Relaxed structures: P63/mmc WS2(0001) on P63/mmc GaSe(0001)

4 cells of WS2(0001) on 3 of GaSe(0001), with [2-1-10] along [1-100]; the film is strained by +2.7% and +2.7% in the plane and −0.8% along its normal. The learned potential PET-MAD placed the film on the substrate, for up to three pairs of terminations. DFT then relaxed up to 6 Å on each side of the interface, with the rest of the substrate held and the rest of the film rigid, and the same atoms of each slab alone.

The strained slab of P63/mmc WS2(0001) alone (32 S and 16 W atoms), relaxed in r2SCAN+rVV10:
48
Lattice="0 6.5082 0 -5.6362 -3.2541 0 0 0 34.56" pbc="T T F"
S -5.47 0.08 6.506
S -2.652 1.707 6.506
S -5.47 3.334 6.506
S -2.652 4.961 6.506
W -4.53 -1.548 8.041
W -1.713 0.079 8.041
W -4.53 1.706 8.041
W -1.713 3.333 8.041
S -5.47 0.079 9.575
S -2.652 1.706 9.576
S -5.47 3.333 9.575
S -2.652 4.96 9.575
S -4.536 -1.549 12.654
S -1.718 0.078 12.654
S -4.536 1.705 12.654
S -1.718 3.332 12.654
W -5.475 0.077 14.193
W -2.656 1.704 14.193
W -5.475 3.331 14.193
W -2.656 4.958 14.193
S -4.537 -1.55 15.733
S -1.719 0.078 15.733
S -4.537 1.704 15.733
S -1.719 3.332 15.733
S -5.479 0.068 18.822
S -2.661 1.695 18.822
S -5.479 3.322 18.822
S -2.661 4.949 18.822
W -4.541 -1.558 20.36
W -1.723 0.069 20.36
W -4.541 1.696 20.36
W -1.723 3.323 20.36
S -5.48 0.068 21.899
S -2.662 1.695 21.899
S -5.48 3.322 21.899
S -2.662 4.949 21.899
S -4.542 -1.55 24.955
S -1.724 0.077 24.955
S -4.542 1.704 24.955
S -1.724 3.331 24.955
W -5.481 0.074 26.494
W -2.663 1.701 26.494
W -5.481 3.328 26.494
W -2.663 4.955 26.494
S -4.542 -1.553 28.035
S -1.723 0.074 28.035
S -4.542 1.701 28.035
S -1.723 3.328 28.035
